Relaxed point defects in SrB2Se4 (P21/c)

Each is one defect in a periodic cell, named by the atoms that it adds and removes. Nearby atoms may have rearranged, and its site needn't be the most stable one. Unless it was free, the lattice is the bulk crystal's, which may come from another functional.

One Se vacancy (B24Se47Sr12, charge +2), loosely relaxed in r2SCAN:
83
Lattice="-9.0255 0 6.1272 2.3714 0 12.2335 0 15.0371 0" pbc="T T T"
Se -1.635 3.53 2.979
Se -0.578 11.349 3.138
Se -4.861 4.56 3.371
B -4.878 8.775 3.557
Se -4.066 1.451 4.014
Se -3.159 7.62 3.968
B -3.36 3.38 4.107
Sr -2.951 13.548 4.305
Sr -0.527 5.757 4.944
B -0.141 11.448 5.038
B -6.784 10.903 5.098
Se -6.126 8.955 5.184
Se -6.936 0.029 5.28
Se -0.144 0.079 5.309
B -5.258 1.235 5.669
Se -5.258 12.035 5.855
Se -2.78 3.864 6.051
Se -1.672 11.176 6.205
Se -8.493 11.076 6.255
Se -6.02 2.942 6.425
Se 0.817 2.981 6.437
B -6.003 13.754 6.624
B 0.811 13.826 6.653
Se -4.315 14.941 7.017
Se -5.186 6.036 7.086
B -4.496 4.083 7.17
Sr -3.902 9.021 7.327
Sr -8.416 1.525 7.876
Sr -1.593 1.55 7.957
B -7.886 11.636 8.142
Se -1.234 7.427 8.24
B -1.073 11.656 8.163
Se -7.215 13.562 8.28
Se -0.382 13.581 8.289
Se -8.045 7.519 8.387
B -6.391 6.201 8.737
B 0.465 6.267 8.691
Se 0.433 10.458 8.842
Se -6.341 10.561 9.002
Se -3.878 3.591 9.09
B -6.725 8.708 9.201
Se -2.822 11.443 9.232
Se -7.146 4.528 9.496
Se -0.27 4.546 9.45
B -0.34 8.764 9.612
Se -6.267 1.472 10.131
Se 0.611 1.466 10.145
Se -5.41 7.554 10.086
Se 1.361 7.602 10.054
B -5.583 3.409 10.225
B 1.265 3.419 10.215
Sr 1.759 13.495 10.527
Sr -4.967 13.615 10.461
Sr -2.607 5.871 10.968
Se -1.607 8.961 11.215
B -2.244 10.923 11.173
Se -2.323 0.097 11.352
B -7.466 1.271 11.776
B -0.623 1.261 11.77
Se -0.698 12.048 11.922
Se -7.482 12.091 11.899
Se -4.962 3.94 12.134
Se 1.865 3.931 12.147
Se -3.963 11.114 12.316
Se -1.379 2.973 12.531
B -1.435 13.767 12.697
Se 0.263 14.933 13.124
Se -6.52 14.984 13.12
Se -7.333 6.104 13.18
Se -0.479 6.058 13.233
B -6.663 4.133 13.273
B 0.156 4.096 13.288
Sr 0.517 9.066 13.433
Sr -6.119 9.04 13.608
Sr -3.808 1.584 13.999
B -3.339 11.627 14.25
Se -2.697 13.581 14.306
Se -3.411 7.443 14.437
B -1.711 6.262 14.858
Se -1.8 10.501 15.007
Se -6.055 3.613 15.195
Se -5.04 11.436 15.411
Sr -4.916 5.933 17.03

One Se vacancy (B24Se47Sr12, charge -2), relaxed in r2SCAN:
83
Lattice="-9.0255 0 6.1272 2.3714 0 12.2335 0 15.0371 0" pbc="T T T"
Sr -1.809 9.067 1.269
Se -1.506 3.604 3.019
Se -0.682 11.444 3.099
Se -4.824 4.504 3.496
B -4.985 8.783 3.481
Se -3.279 7.649 3.949
B -3.154 3.503 4.245
Sr -2.886 13.559 4.289
Se -3.816 1.561 4.495
Sr -0.414 5.919 4.83
B -0.065 10.944 5.03
B -6.906 11.008 4.976
Se -7.207 0.121 5.052
Se 0.612 8.993 5.13
Se -6.21 9.077 5.099
Se -0.112 0.043 5.252
Se -5.417 12.206 5.699
Se -2.64 4.181 6.112
Se -8.625 11.096 6.132
Se -1.788 11.133 6.154
Se 0.881 2.951 6.424
B -6.234 13.943 6.402
B -4.225 1.645 6.491
B 0.788 13.765 6.589
Se -5.283 6.063 7.009
B -3.874 2.992 7.238
Se -4.452 14.833 7.212
Sr -7.051 2.237 7.257
Sr -4.084 8.912 7.314
Sr -1.5 1.484 7.786
B -8.008 11.661 8.046
B -1.167 11.599 8.089
Se -7.429 13.629 8.087
Se -0.438 13.528 8.227
Se -1.266 7.366 8.291
Se -8.204 7.396 8.36
B -6.351 6.292 8.641
B 0.479 6.254 8.711
Se 0.356 10.441 8.818
Se -6.476 10.483 8.771
Se -3.691 3.43 9.217
Se -2.891 11.372 9.194
Se -6.992 4.537 9.497
Se -0.248 4.556 9.507
B -0.388 8.749 9.608
B -7.214 8.778 9.597
Se 1.354 7.643 10.031
Se -5.466 7.655 10.011
Se -6.245 1.437 10.134
Se 0.534 1.491 10.194
B -5.469 3.34 10.262
B 1.273 3.417 10.264
Sr -5.151 13.492 10.264
Sr 1.683 13.561 10.559
Sr -2.7 5.897 10.962
B -2.287 10.922 11.135
Se -1.607 8.962 11.247
Se -2.422 0.147 11.399
B -7.451 1.215 11.774
B -0.684 1.247 11.839
Se -7.529 12.05 11.895
Se -0.776 12.08 11.874
Se -4.88 3.825 12.214
Se 1.908 3.981 12.165
Se -4.011 11.15 12.242
Se -1.359 2.963 12.66
B -1.502 13.801 12.673
Se -6.513 14.912 13.089
Se -7.288 6.033 13.222
Se 0.183 14.902 13.163
B -6.61 4.068 13.307
Se -0.557 6.033 13.256
B 0.203 4.094 13.375
Sr -6.226 9.102 13.441
B -3.43 11.636 14.189
Se -2.706 13.555 14.318
Sr -3.706 1.515 14.445
Se -3.514 7.365 14.423
B -1.799 6.228 14.893
Se -1.893 10.473 14.903
Se -6.034 3.604 15.263
Se -5.167 11.457 15.28
Sr -4.984 6.169 17.063

One Se vacancy (B24Se47Sr12, charge +1, atomic moments summing to 0.5 μB), loosely relaxed in r2SCAN:
83
Lattice="-9.0255 0 6.1272 2.3714 0 12.2335 0 15.0371 0" pbc="T T T"
Sr -1.828 9.113 1.246
Se -1.632 3.552 2.974
Se -0.595 11.359 3.151
Se -4.867 4.547 3.356
B -4.906 8.757 3.549
Se -4.017 1.434 4.033
Se -3.188 7.597 3.959
B -3.357 3.383 4.105
Sr -2.838 13.438 4.37
Sr -0.535 5.811 4.92
B -6.802 10.905 5.09
B -0.022 11.062 5.078
Se -6.135 8.957 5.189
Se -6.943 0.048 5.279
Se -0.105 0.064 5.265
B -5.243 1.231 5.667
Se -5.276 12.04 5.849
Se -2.777 3.907 6.045
Se -8.511 11.089 6.236
Se -1.681 11.071 6.22
Se -6.002 2.945 6.425
Se 0.825 2.977 6.423
B -6.017 13.757 6.621
B 0.826 13.788 6.615
Se -4.319 14.934 7.017
Se -5.199 6.061 7.101
B -4.494 4.107 7.174
Sr -3.898 9.076 7.336
Sr -8.405 1.514 7.893
Sr -1.597 1.539 7.903
B -7.931 11.626 8.144
B -1.105 11.643 8.134
Se -1.215 7.463 8.238
Se -0.418 13.584 8.232
Se -7.225 13.552 8.274
Se -8.066 7.522 8.443
B 0.476 6.293 8.682
B -6.399 6.217 8.762
Se 0.42 10.507 8.888
Se -6.34 10.57 8.958
Se -3.864 3.607 9.09
B -6.764 8.74 9.27
Se -2.823 11.467 9.262
Se -7.135 4.527 9.513
Se -0.27 4.578 9.45
B -0.32 8.786 9.626
Se 1.393 7.63 10.019
Se -6.24 1.47 10.136
Se 0.584 1.474 10.118
Se -5.418 7.574 10.113
B -5.565 3.41 10.234
B 1.252 3.425 10.205
Sr 1.736 13.483 10.471
Sr -5.027 13.574 10.507
Sr -2.607 5.905 10.972
Se -1.581 8.969 11.237
B -2.225 10.934 11.187
Se -2.333 0.084 11.377
B -7.444 1.261 11.783
B -0.629 1.257 11.759
Se -7.488 12.051 11.936
Se -0.683 12.061 11.937
Se -4.949 3.946 12.143
Se 1.862 3.92 12.139
Se -3.931 11.134 12.333
Se -1.382 2.97 12.527
B -1.422 13.773 12.724
Se 0.284 14.948 13.101
Se -6.506 14.987 13.138
Se -7.334 6.114 13.164
Se -0.488 6.062 13.22
B -6.666 4.143 13.263
B 0.151 4.102 13.278
Sr -6.304 9.205 13.41
Sr -3.787 1.568 14.026
B -3.321 11.626 14.271
Se -3.449 7.438 14.428
Se -2.638 13.572 14.366
B -1.743 6.264 14.835
Se -1.798 10.479 15.021
Se -6.067 3.623 15.188
Se -5.042 11.414 15.394
Sr -4.918 5.96 16.998

One Se vacancy (B24Se47Sr12, charge -1, atomic moments summing to 0.5 μB), loosely relaxed in r2SCAN:
83
Lattice="-9.0255 0 6.1272 2.3714 0 12.2335 0 15.0371 0" pbc="T T T"
Sr -1.796 9.074 1.252
Se -1.512 3.586 3.022
Se -0.655 11.443 3.091
Se -4.814 4.524 3.489
B -4.952 8.803 3.492
Se -3.243 7.66 3.946
B -3.174 3.497 4.219
Sr -2.865 13.514 4.204
Se -3.888 1.576 4.482
Sr -0.385 5.973 4.789
Se -7.202 0.109 5.024
B -6.867 11.019 4.984
B -0.052 10.95 5.03
Se 0.643 9.006 5.13
Se -6.168 9.09 5.112
Se -0.169 0.07 5.295
Se -5.379 12.233 5.704
Se -2.616 4.15 6.106
Se -8.587 11.103 6.139
Se -1.781 11.136 6.145
B -4.246 1.673 6.442
Se 0.846 2.964 6.439
B -6.229 13.956 6.376
B 0.759 13.774 6.604
Se -5.269 6.032 6.995
B -3.853 3.062 7.209
Sr -4.053 8.893 7.33
Se -4.496 14.934 7.267
Sr -7.329 2.049 7.354
Sr -1.442 1.448 7.942
B -7.978 11.665 8.048
B -1.172 11.585 8.089
Se -7.392 13.642 8.087
Se -0.453 13.516 8.244
Se -8.178 7.42 8.335
Se -1.27 7.353 8.293
B -6.353 6.284 8.616
B 0.465 6.238 8.711
Se 0.356 10.43 8.816
Se -6.442 10.5 8.782
Se -3.721 3.452 9.18
Se -2.895 11.364 9.192
Se -7.011 4.51 9.444
Se -0.255 4.537 9.521
B -0.388 8.739 9.608
B -7.188 8.789 9.594
Se -5.469 7.622 9.998
Se 1.343 7.622 10.035
Se -6.275 1.42 10.157
Se 0.605 1.478 10.246
B -5.515 3.323 10.242
B 1.286 3.422 10.271
Sr -5.152 13.473 10.321
Sr 1.688 13.51 10.538
Sr -2.698 5.924 10.981
B -2.29 10.91 11.131
Se -1.605 8.956 11.247
Se -2.396 0.154 11.37
B -7.493 1.228 11.795
B -0.66 1.244 11.856
Se -7.536 12.077 11.902
Se -0.775 12.07 11.866
Se -4.904 3.831 12.183
Se 1.913 3.997 12.172
Se -4.01 11.128 12.246
Se -1.355 2.954 12.664
B -1.497 13.791 12.656
Se -6.55 14.936 13.113
Se -7.306 6.034 13.215
Se 0.191 14.882 13.171
B -6.629 4.079 13.299
Se -0.542 6.034 13.256
B 0.2 4.094 13.374
Sr -6.218 9.087 13.468
B -3.421 11.634 14.183
Se -2.729 13.569 14.282
Sr -3.771 1.509 14.366
Se -3.488 7.388 14.434
B -1.774 6.249 14.893
Se -1.866 10.496 14.903
Se -6.031 3.62 15.254
Se -5.143 11.451 15.292
Sr -4.982 6.186 17.07

One Sr vacancy (B24Se48Sr11, charge -2), loosely relaxed in r2SCAN:
83
Lattice="-9.0255 0 6.1272 2.3714 0 12.2335 0 15.0371 0" pbc="T T T"
Sr -1.749 9.074 1.277
Se -1.591 3.561 2.973
Se -0.583 11.456 3.142
Se -4.851 4.575 3.386
B -4.921 8.75 3.512
Se -3.187 7.619 3.908
Se -3.994 1.501 4.045
B -3.296 3.443 4.097
Sr -2.828 13.58 4.297
Sr -0.451 5.888 4.787
Sr -7.272 5.841 4.951
Se -6.823 0.038 5.12
B -6.797 10.901 5.07
B 0.026 10.953 5.075
Se -6.14 8.946 5.15
Se 0.674 8.988 5.164
Se -0.13 0.032 5.302
B -5.246 1.29 5.664
Se -5.247 12.026 5.809
Se -2.715 3.929 6.044
Se -8.516 11.073 6.205
Se -1.684 11.185 6.209
Se 0.818 2.952 6.41
Se -6.014 2.958 6.488
B -6.013 13.76 6.543
B 0.825 13.793 6.637
Se -4.316 14.935 7.003
Se -5.06 6.07 7.121
B -4.448 4.08 7.157
Sr -3.967 9.118 7.378
Sr -1.59 1.504 7.881
B -7.889 11.657 8.117
Se -7.321 13.619 8.119
B -1.073 11.64 8.156
Se -1.268 7.415 8.305
Se -8.008 7.453 8.329
Se -0.326 13.556 8.322
B 0.456 6.258 8.688
B -6.283 6.293 8.757
Se 0.422 10.444 8.879
Se -6.374 10.51 8.883
Se -3.838 3.557 9.101
Se -2.81 11.454 9.257
Se -7.048 4.602 9.494
Se -0.293 4.554 9.461
B -0.337 8.745 9.645
B -7.101 8.799 9.67
Se -6.36 1.482 10.028
Se 1.383 7.59 10.035
Se 0.535 1.475 10.139
Se -5.357 7.677 10.071
B -5.577 3.364 10.211
B 1.234 3.426 10.248
Sr -5.142 13.588 10.358
Sr 1.802 13.613 10.654
Sr -2.692 5.901 10.97
B -2.22 10.928 11.186
Se -2.391 0.091 11.349
Se -1.56 8.969 11.283
B -7.458 1.256 11.712
B -0.679 1.255 11.785
Se -0.689 12.075 11.911
Se -7.462 12.08 11.955
Se -4.96 3.862 12.159
Se 1.86 3.875 12.153
Se -3.95 11.147 12.294
Se -1.407 2.979 12.556
B -1.429 13.791 12.682
Se -6.498 14.982 13.089
Se 0.226 14.95 13.121
Se -7.338 6.053 13.183
Se -0.514 6.05 13.185
B -6.674 4.089 13.283
B 0.17 4.081 13.297
Sr -6.18 9.078 13.512
Sr -3.796 1.513 14.065
B -3.346 11.632 14.234
Se -2.642 13.559 14.323
Se -3.479 7.405 14.418
B -1.745 6.265 14.809
Se -1.824 10.461 14.961
Se -6.079 3.584 15.216
Se -5.052 11.444 15.387

One Sr vacancy (B24Se48Sr11, charge -1, atomic moments summing to 0.7 μB), loosely relaxed in r2SCAN:
83
Lattice="-9.0255 0 6.1272 2.3714 0 12.2335 0 15.0371 0" pbc="T T T"
Sr -1.764 9.09 1.281
Se -1.596 3.523 2.973
Se -0.582 11.452 3.146
Se -4.85 4.576 3.402
B -4.924 8.759 3.518
Se -3.188 7.63 3.924
Se -4.059 1.529 4.079
B -3.3 3.449 4.114
Sr -2.828 13.56 4.294
Sr -0.465 5.905 4.755
B -6.798 10.905 5.076
B 0.029 10.954 5.077
Se -6.796 0.018 5.151
Se -6.14 8.953 5.155
Se 0.674 8.987 5.164
Se -0.132 0.03 5.291
B -5.247 1.241 5.754
Se -5.235 12.012 5.824
Se -2.692 3.924 6.048
Se -8.512 11.063 6.214
Se -1.683 11.186 6.208
Se 0.819 2.97 6.365
Se -5.977 2.994 6.498
B -5.994 13.731 6.574
B 0.822 13.792 6.631
Se -4.301 14.92 7.049
Se -5.072 6.076 7.076
B -4.405 4.117 7.166
Sr -3.955 9.134 7.372
Sr -1.538 1.498 7.892
B -7.888 11.642 8.124
Se -7.321 13.606 8.129
B -1.074 11.644 8.155
Se -8.016 7.442 8.323
Se -1.274 7.414 8.305
Se -0.327 13.561 8.318
B -6.288 6.29 8.715
B 0.447 6.254 8.673
Se 0.417 10.448 8.884
Se -6.368 10.498 8.892
Se -3.817 3.556 9.091
Se -2.808 11.461 9.261
Se -7.023 4.545 9.403
Se -0.286 4.544 9.455
B -0.345 8.747 9.644
B -7.106 8.787 9.671
Se -6.354 1.465 10.005
Se 1.371 7.581 10.028
Se -5.384 7.625 10.065
Se 0.562 1.467 10.161
B -5.557 3.337 10.186
B 1.245 3.426 10.248
Sr -5.139 13.566 10.369
Sr 1.772 13.58 10.669
Sr -2.663 5.919 10.979
B -2.224 10.936 11.191
Se -2.386 0.094 11.345
Se -1.563 8.976 11.283
B -7.465 1.253 11.692
B -0.677 1.257 11.794
Se -0.693 12.078 11.929
Se -7.455 12.079 11.954
Se -4.969 3.884 12.123
Se 1.871 3.896 12.153
Se -3.954 11.147 12.299
Se -1.404 2.988 12.551
B -1.44 13.8 12.691
Se -6.511 14.998 13.078
Se -7.351 6.057 13.159
Se -0.502 6.05 13.218
Se 0.205 14.959 13.153
B -6.68 4.1 13.261
B 0.173 4.081 13.303
Sr -6.198 9.094 13.519
Sr -3.804 1.512 14.011
B -3.354 11.632 14.238
Se -2.655 13.562 14.333
Se -3.478 7.41 14.424
B -1.746 6.276 14.834
Se -1.827 10.467 14.965
Se -6.077 3.589 15.196
Se -5.056 11.449 15.398
Sr -4.963 5.94 17.127

One B vacancy (B23Se48Sr12, charge -3), relaxed in r2SCAN:
83
Lattice="-9.0255 0 6.1272 2.3714 0 12.2335 0 15.0371 0" pbc="T T T"
Sr -1.397 8.98 1.661
Se -1.635 3.641 2.947
Se -0.642 11.628 3.148
Se -4.903 4.55 3.379
B -4.906 8.773 3.568
Se -3.97 1.493 4.009
Se -3.254 7.54 3.964
B -3.33 3.453 4.101
Sr -2.866 13.497 4.345
Sr -0.382 6.087 4.603
Sr -7.314 6.031 5.041
Se 0.311 8.95 5.016
B -6.822 10.946 5.075
B -0.151 10.887 5.07
Se -6.983 0.261 5.178
Se -6.058 9.035 5.241
Se -0.1 0.027 5.279
B -5.219 1.322 5.624
Se -5.345 12.209 5.734
Se -2.673 3.948 6.022
Se -8.518 11.121 6.23
Se -1.838 11.218 6.264
Se 0.875 2.862 6.431
Se -5.92 3.028 6.434
B -6.104 13.892 6.517
B 0.802 13.706 6.631
Se -4.335 14.988 6.949
Se -5.017 6.079 7.143
B -4.368 4.141 7.201
Sr -4.132 9.079 7.715
Sr -1.581 1.541 7.863
Sr -8.344 1.735 7.933
Se -8.118 6.982 7.959
Se -7.394 13.761 8.093
B -1.088 11.6 8.161
B -7.869 11.726 8.159
Se -0.413 13.559 8.277
Se -1.242 7.463 8.391
B 0.455 6.265 8.669
B -6.313 6.321 8.78
Se 0.486 10.456 8.82
Se -6.374 10.685 8.928
Se -3.776 3.539 9.118
Se -0.298 4.543 9.443
Se -2.736 11.385 9.363
Se -6.996 4.499 9.496
B -0.232 8.766 9.692
Se 1.463 7.567 9.953
Se 0.549 1.447 10.112
Se -6.164 1.399 10.157
B 1.22 3.4 10.194
Se -5.25 7.45 10.169
B -5.498 3.36 10.265
Sr -5.218 13.216 10.274
Sr 1.772 13.423 10.476
Sr -2.704 6.005 10.904
B -2.099 10.913 11.277
Se -2.397 0.114 11.395
Se -1.298 9.016 11.433
B -7.387 1.164 11.79
B -0.675 1.262 11.761
Se -7.565 11.983 11.939
Se -0.638 12.141 12
Se 1.81 3.925 12.109
Se -4.917 3.872 12.201
Se -3.859 11.089 12.345
Se -1.421 2.975 12.53
B -1.444 13.83 12.728
Sr -6.309 9.01 12.925
Se -7.42 6 13.112
Se -6.465 14.82 13.089
Se 0.272 15.005 13.118
Se -0.568 6.076 13.19
B -6.665 4.081 13.275
B 0.104 4.134 13.255
Sr -3.83 1.545 14.064
B -3.309 11.594 14.282
Se -2.668 13.574 14.362
Se -3.512 7.45 14.48
B -1.813 6.274 14.824
Se -1.758 10.468 15.016
Se -6.071 3.641 15.23
Se -5.053 11.336 15.347

One B vacancy (B23Se48Sr12, charge -2, atomic moments summing to 0.6 μB), relaxed in r2SCAN:
83
Lattice="-9.0255 0 6.1272 2.3714 0 12.2335 0 15.0371 0" pbc="T T T"
Sr -1.475 8.979 1.52
Se -1.636 3.637 2.953
Se -0.689 11.642 3.129
Se -4.896 4.553 3.389
B -4.899 8.773 3.583
Se -3.975 1.48 4.023
Se -3.225 7.559 3.966
B -3.331 3.443 4.108
Sr -2.895 13.476 4.412
Sr -0.364 6.1 4.591
Se 0.647 9.113 4.841
Sr -7.332 6 5.045
B -0.09 10.976 5.033
B -6.815 10.93 5.109
Se -6.954 0.168 5.219
Se -6.081 9.009 5.248
Se -0.133 0.096 5.269
B -5.219 1.29 5.64
Se -5.322 12.117 5.865
Se -2.681 3.955 6.021
Se -1.785 11.087 6.229
Se -8.539 11.153 6.22
Se 0.868 2.914 6.42
Se -5.933 2.995 6.438
B -6.066 13.849 6.578
B 0.758 13.782 6.619
Se -4.324 14.973 6.986
Se -5.041 6.058 7.132
B -4.383 4.122 7.193
Sr -4.157 9.013 7.72
Sr -1.588 1.577 7.851
Sr -8.362 1.693 7.945
Se -8.152 6.985 7.959
B -1.101 11.588 8.128
B -7.948 11.727 8.16
Se -0.492 13.57 8.232
Se -7.325 13.704 8.181
Se -1.195 7.501 8.295
B 0.471 6.279 8.657
B -6.337 6.309 8.767
Se 0.491 10.496 8.825
Se -6.525 10.561 8.988
Se -3.787 3.538 9.111
Se -2.774 11.374 9.321
Se -0.295 4.569 9.436
Se -7.011 4.49 9.487
B -0.226 8.787 9.651
Se 1.467 7.596 9.948
Se 0.539 1.457 10.094
Se -6.167 1.403 10.17
B 1.217 3.41 10.188
Se -5.271 7.436 10.165
B -5.502 3.365 10.262
Sr -5.159 13.289 10.386
Sr 1.73 13.449 10.418
Sr -2.714 5.987 10.881
B -2.128 10.901 11.246
Se -2.396 0.092 11.399
Se -1.343 8.995 11.368
B -0.67 1.254 11.75
B -7.406 1.209 11.793
Se -7.565 12.083 11.942
Se -0.653 12.112 11.971
Se 1.808 3.908 12.111
Se -4.911 3.883 12.192
Se -3.865 11.079 12.354
Se -1.418 2.963 12.527
B -1.432 13.81 12.723
Se -7.393 6.026 13.112
Sr -6.21 8.989 13.149
Se -6.507 14.879 13.131
Se 0.285 14.984 13.087
Se -0.58 6.062 13.182
B -6.652 4.099 13.268
B 0.105 4.121 13.258
Sr -3.819 1.561 14.056
B -3.293 11.597 14.291
Se -2.647 13.568 14.368
Se -3.491 7.452 14.494
B -1.793 6.269 14.831
Se -1.752 10.466 15.029
Se -6.073 3.648 15.224
Se -5.026 11.368 15.384

One interstitial Se atom (B24Se49Sr12, charge -2), relaxed in r2SCAN:
85
Lattice="-9.0255 0 6.1272 2.3714 0 12.2335 0 15.0371 0" pbc="T T T"
Sr -1.644 9.169 1.454
Se -4.158 10.472 2.823
Se -1.597 3.551 2.91
Se -0.531 11.507 3.243
Se -4.804 4.599 3.378
B -4.95 8.759 3.522
Se -3.214 7.658 3.984
Se -3.884 1.48 4.081
B -3.263 3.44 4.136
Sr -0.536 5.971 4.577
Sr -2.875 13.444 4.592
Se -7.012 2.658 4.852
Se -6.259 8.848 5.1
B -6.804 10.848 5.119
B 0.105 10.934 5.143
Se 0.696 8.957 5.151
Se -0.035 14.991 5.272
B -5.475 1.531 5.384
Se -6.467 14.757 5.401
Se -5.171 11.739 5.937
Se -2.612 4.079 6.038
Se 0.66 2.939 6.276
Se -8.493 11.137 6.272
Se -1.589 11.088 6.306
B 0.895 13.751 6.677
B -5.624 13.53 6.817
Se -5.248 5.842 6.951
Se -4.937 2.1 7.242
B -4.272 4.042 7.282
Sr -4.008 9.034 7.326
Se -3.774 14.037 7.492
Sr -8.043 1.692 7.571
Sr -1.867 1.462 7.744
Se -8.034 7.435 8.244
B -7.841 11.622 8.215
B -1.001 11.613 8.241
Se -7.099 13.517 8.299
Se -0.309 13.556 8.331
Se -1.336 7.598 8.417
B -6.379 6.173 8.608
B 0.325 6.347 8.638
Se -6.338 10.42 8.93
Se 0.531 10.496 8.999
Se -3.743 3.879 9.304
Se -7.129 4.472 9.384
Se -0.467 4.683 9.444
Se -2.703 11.314 9.377
B -7.099 8.707 9.648
B -0.255 8.799 9.744
Se 0.377 1.562 10.035
Se -5.417 7.488 9.952
Se 1.419 7.556 9.971
B 1.055 3.51 10.12
Se -6.197 1.467 10.188
B -5.556 3.459 10.238
Sr -4.896 13.474 10.422
Sr 1.864 13.67 10.571
Sr -2.721 6.132 11.166
B -2.082 10.934 11.309
Se -2.388 0.112 11.479
Se -1.359 9.014 11.465
B -7.448 1.25 11.795
B -0.727 1.342 11.752
Se -7.358 12.03 12.029
Se -0.583 12.155 12.016
Se 1.714 3.946 12.074
Se -5.123 4.05 12.162
Se -3.829 11.158 12.396
Se -1.498 3.05 12.552
B -1.367 13.86 12.78
Se -7.61 6.158 13.029
Se 0.299 0.082 13.096
B -6.953 4.224 13.113
Se -6.49 14.999 13.188
B 0.078 4.137 13.268
Se -0.431 6.127 13.256
Sr -6.191 9.154 13.555
Sr -3.892 1.777 14.214
B -3.264 11.688 14.328
Se -3.446 7.404 14.371
Se -2.551 13.62 14.444
B -1.694 6.298 14.839
Se -6.361 3.751 14.978
Se -4.998 11.495 15.443
Sr -4.986 5.788 16.923

One interstitial Se atom (B24Se49Sr12, charge -1, atomic moments summing to 0.7 μB), relaxed in r2SCAN:
85
Lattice="-9.0255 0 6.1272 2.3714 0 12.2335 0 15.0371 0" pbc="T T T"
Sr -1.661 9.155 1.421
Se -4.139 10.487 2.824
Se -1.611 3.589 2.916
Se -0.534 11.487 3.238
Se -4.825 4.609 3.377
B -4.924 8.775 3.537
Se -3.899 1.475 4.007
Se -3.199 7.649 3.976
B -3.287 3.445 4.111
Sr -0.516 5.977 4.638
Sr -2.862 13.431 4.577
Se -7.013 2.782 4.986
Se -6.203 8.884 5.138
B -6.779 10.869 5.134
B 0.098 10.927 5.141
B -5.501 1.491 5.236
Se 0.702 8.951 5.161
Se -0.055 15.008 5.286
Se -6.548 14.777 5.365
Se -2.625 3.995 6.031
Se -5.163 11.8 5.957
Se 0.707 2.936 6.322
Se -8.48 11.123 6.275
Se -1.598 11.089 6.302
B 0.888 13.748 6.674
B -5.655 13.589 6.807
Se -5.205 5.859 6.975
Se -5.186 2.179 7.114
B -4.286 4.034 7.249
Sr -3.977 9.057 7.36
Se -3.833 14.2 7.485
Sr -8.236 1.634 7.659
Sr -1.758 1.46 7.81
B -7.845 11.616 8.214
B -1.012 11.616 8.234
Se -8.026 7.413 8.258
Se -7.124 13.526 8.286
Se -0.316 13.557 8.325
Se -1.308 7.565 8.384
B -6.358 6.171 8.63
B 0.359 6.326 8.643
Se -6.339 10.421 8.932
Se 0.518 10.493 8.988
Se -3.747 3.744 9.252
Se -7.111 4.468 9.4
Se -0.43 4.645 9.427
Se -2.721 11.345 9.361
B -7.099 8.707 9.653
B -0.27 8.794 9.73
Se -5.409 7.495 9.968
Se 1.406 7.558 9.987
Se 0.465 1.543 10.076
Se -6.23 1.444 10.169
B -5.56 3.412 10.232
B 1.096 3.505 10.152
Sr -4.911 13.477 10.43
Sr 1.84 13.58 10.568
Sr -2.719 6.096 11.094
B -2.107 10.937 11.293
Se -1.402 9.007 11.432
Se -2.361 0.115 11.462
B -7.448 1.236 11.8
B -0.69 1.333 11.762
Se -7.369 12.033 12.021
Se -0.6 12.139 12.015
Se 1.72 4.002 12.095
Se -5.073 3.994 12.155
Se -3.841 11.159 12.397
Se -1.475 3.041 12.54
B -1.371 13.849 12.779
Se 0.306 0.053 13.108
B -6.876 4.19 13.137
Se -7.528 6.13 13.062
Se -0.479 6.137 13.234
Se -6.481 14.987 13.176
B 0.069 4.165 13.267
Sr -6.179 9.158 13.558
Sr -3.846 1.718 14.141
B -3.261 11.682 14.327
Se -3.452 7.434 14.398
Se -2.559 13.621 14.439
B -1.713 6.313 14.837
Se -6.287 3.765 15.051
Se -4.984 11.484 15.455
Sr -4.976 5.922 16.963

One interstitial Sr atom (B24Se48Sr13, charge +2), loosely relaxed in r2SCAN:
85
Lattice="-9.0255 0 6.1272 2.3714 0 12.2335 0 15.0371 0" pbc="T T T"
Se -1.731 4.102 2.851
Se -0.484 11.453 3.135
B -4.876 8.797 3.464
Se -3.22 7.569 3.772
Se -3.829 1.582 3.923
B -3.399 3.651 4.016
Sr -2.848 13.271 4.237
Sr -0.895 2.047 4.587
Sr -0.577 6.266 4.814
Se -6.668 0.018 4.997
B -6.737 10.884 5.041
Se 0.706 8.956 5.091
B 0.094 10.903 5.075
Se 0.257 14.551 5.104
Se -6.009 8.974 5.154
B -5.046 1.239 5.564
Se -5.183 11.991 5.787
Se -2.734 4.096 5.975
Se -8.45 11.009 6.185
Se -1.612 11.128 6.203
Se -5.877 2.935 6.279
B -5.86 13.748 6.467
B 1.097 13.528 6.695
Se 0.904 2.507 6.802
Se -4.133 14.925 6.865
B -4.461 4.112 7.147
Se -5.161 6.037 7.082
Sr -8.355 1.499 7.164
Sr -3.896 9.112 7.432
Se -7.199 13.607 8.016
B -7.835 11.629 8.064
B -1.008 11.629 8.134
Se -1.263 7.351 8.201
Se -8.039 7.486 8.219
Se -0.207 13.539 8.259
Sr -1.567 1.451 8.628
B 0.404 6.142 8.624
B -6.407 6.26 8.704
Se -6.311 10.507 8.843
Se 0.459 10.402 8.864
Se -3.94 3.522 9.062
Se -2.747 11.527 9.225
Se -7.191 4.549 9.444
Se -0.314 4.432 9.468
B -0.347 8.702 9.57
B -7.103 8.796 9.579
Se -6.52 1.477 9.993
Se 1.326 7.488 9.951
Se -5.455 7.593 10.032
B -5.7 3.363 10.169
B 1.322 3.479 10.258
Sr -5.151 13.366 10.349
Se 0.942 1.44 10.445
Sr 1.864 13.324 10.509
Sr -2.865 5.976 10.748
B -2.179 10.933 11.134
Se -1.605 8.956 11.167
Se -2.212 0.089 11.394
B -7.328 0.966 11.807
B -0.483 1.222 11.915
Se -0.614 12.02 11.911
Se -5.033 3.762 12.099
Se 1.864 4.19 12.124
Se -7.294 11.792 12.054
Se -3.887 11.108 12.266
Se -1.324 2.934 12.54
B -1.349 13.706 12.718
Se -0.762 6.145 12.947
Se -6.221 14.739 13.035
B 0.073 4.3 13.116
Se -7.441 5.865 13.106
Se 0.359 14.842 13.243
B -6.676 3.981 13.316
Sr 0.594 9.087 13.405
Sr -6.189 9.008 13.474
Sr -3.76 1.559 14.045
B -3.293 11.613 14.191
Se -2.64 13.568 14.282
Se -3.522 7.542 14.35
B -1.873 6.319 14.666
Se -1.742 10.495 14.925
Se -5.998 3.675 15.25
Se -4.986 11.375 15.346
Se -2.625 4.634 15.506
Sr -4.938 6.152 17.04
